Relaxed crystal structures

NaCu4S4 (P-3m1), relaxed in r2SCAN+rVV10:
{"group": "P-3m1", "cell": {"a": 3.777, "c": 11.965}, "sites": [["Na", "1a", 0, 0, 0], ["Cu", "2d", "1/3", "2/3", 0.1876], ["Cu", "2d", "1/3", "2/3", 0.6488], ["S", "2c", 0, 0, 0.4122], ["S", "2d", "1/3", "2/3", 0.8428]]}

NaCu2S2 (P-3m1), relaxed in r2SCAN+rVV10:
{"group": "P-3m1", "cell": {"a": 3.77, "c": 6.749}, "sites": [["Na", "1a", 0, 0, 0], ["Cu", "2d", "1/3", "2/3", 0.6278], ["S", "2d", "1/3", "2/3", 0.2709]]}

K2Cu3S3 (P63/mcm), relaxed in r2SCAN+rVV10:
{"group": "P6_3/mcm", "cell": {"a": 6.605, "c": 9.847}, "sites": [["K", "4d", "1/3", "2/3", 0], ["Cu", "6g", 0.325, 0, 0.25], ["S", "6g", 0.661, 0, 0.25]]}

NaCu2S2 (R-3m), relaxed in r2SCAN+rVV10:
{"group": "R-3m", "cell": {"a": 3.749, "c": 21.764}, "sites": [["Na", "3a", 0, 0, 0], ["Cu", "6c", 0, 0, 0.4399], ["S", "6c", 0, 0, 0.244]]}

NaCu2S2 (R-3m), relaxed in r2SCAN:
{"group": "R-3m", "cell": {"a": 3.758, "c": 22.061}, "sites": [["Na", "3a", 0, 0, 0], ["Cu", "6c", 0, 0, 0.4397], ["S", "6c", 0, 0, 0.244]]}

NaLi2Cu2S3 (R-3m), relaxed in r2SCAN+rVV10:
{"group": "R-3m", "cell": {"a": 3.818, "c": 30.156}, "sites": [["Na", "3a", 0, 0, 0], ["Li", "6c", 0, 0, 0.1943], ["Cu", "6c", 0, 0, 0.4145], ["S", "6c", 0, 0, 0.2722], ["S", "3b", 0, 0, 0.5]]}

NaLi2Cu2S3 (P-3m1), relaxed in r2SCAN+rVV10:
{"group": "P-3m1", "cell": {"a": 3.794, "c": 10.859}, "sites": [["Na", "1a", 0, 0, 0], ["Li", "2d", "1/3", "2/3", 0.4119], ["Cu", "2d", "1/3", "2/3", 0.796], ["S", "2d", "1/3", "2/3", 0.1785], ["S", "1b", 0, 0, 0.5]]}

NaCu2ZnS3 (R3m), relaxed in r2SCAN:
{"group": "R3m", "cell": {"a": 3.804, "c": 30.001}, "sites": [["Na", "3a", 0, 0, 0], ["S", "3a", 0, 0, 0.7342], ["Cu", "3a", 0, 0, 0.412], ["Zn", "3a", 0, 0, 0.8165], ["S", "3a", 0, 0, 0.5067], ["Cu", "3a", 0, 0, 0.586], ["S", "3a", 0, 0, 0.2737]]}

NaCu2S2 (R3m), relaxed in r2SCAN:
{"group": "R3m", "cell": {"a": 3.743, "c": 21.424}, "sites": [["Na", "3a", 0, 0, 0], ["S", "3a", 0, 0, 0.4303], ["Cu", "3a", 0, 0, 0.7827], ["Cu", "3a", 0, 0, 0.544], ["S", "3a", 0, 0, 0.2455]]}

Na2Li2Cu4S5 (R-3m), relaxed in r2SCAN+rVV10:
{"group": "R-3m", "cell": {"a": 3.782, "c": 52.11}, "sites": [["Na", "6c", 0, 0, 0.236], ["Li", "6c", 0, 0, 0.3496], ["Cu", "6c", 0, 0, 0.0498], ["Cu", "6c", 0, 0, 0.4745], ["S", "3a", 0, 0, 0], ["S", "6c", 0, 0, 0.3949], ["S", "6c", 0, 0, 0.1344]]}

Na2Li2Cu4S5 (R-3m), relaxed in r2SCAN+rVV10:
{"group": "R-3m", "cell": {"a": 3.802, "c": 50.362}, "sites": [["Na", "6c", 0, 0, 0.4332], ["Li", "6c", 0, 0, 0.3166], ["Cu", "6c", 0, 0, 0.0513], ["Cu", "6c", 0, 0, 0.1839], ["S", "3a", 0, 0, 0], ["S", "6c", 0, 0, 0.2697], ["S", "6c", 0, 0, 0.1364]]}

Na2Li2Cu4S5 (I-4m2), relaxed in r2SCAN+rVV10:
{"group": "I-4m2", "cell": {"a": 3.784, "c": 29.884}, "sites": [["Na", "4e", 0, 0, 0.1442], ["Li", "4f", 0, 0.5, 0.0484], ["Cu", "4f", 0, 0.5, 0.951], ["Cu", "2c", 0, 0.5, 0.25], ["Cu", "2d", 0, 0.5, 0.75], ["S", "2a", 0, 0, 0], ["S", "4e", 0, 0, 0.4076], ["S", "4e", 0, 0, 0.2948]]}

Li3Cu2S3 (R-3m), relaxed in r2SCAN+rVV10:
{"group": "R-3m", "cell": {"a": 3.791, "c": 28.774}, "sites": [["Li", "3a", 0, 0, 0], ["Li", "6c", 0, 0, 0.1959], ["Cu", "6c", 0, 0, 0.4104], ["S", "6c", 0, 0, 0.2778], ["S", "3b", 0, 0, 0.5]]}
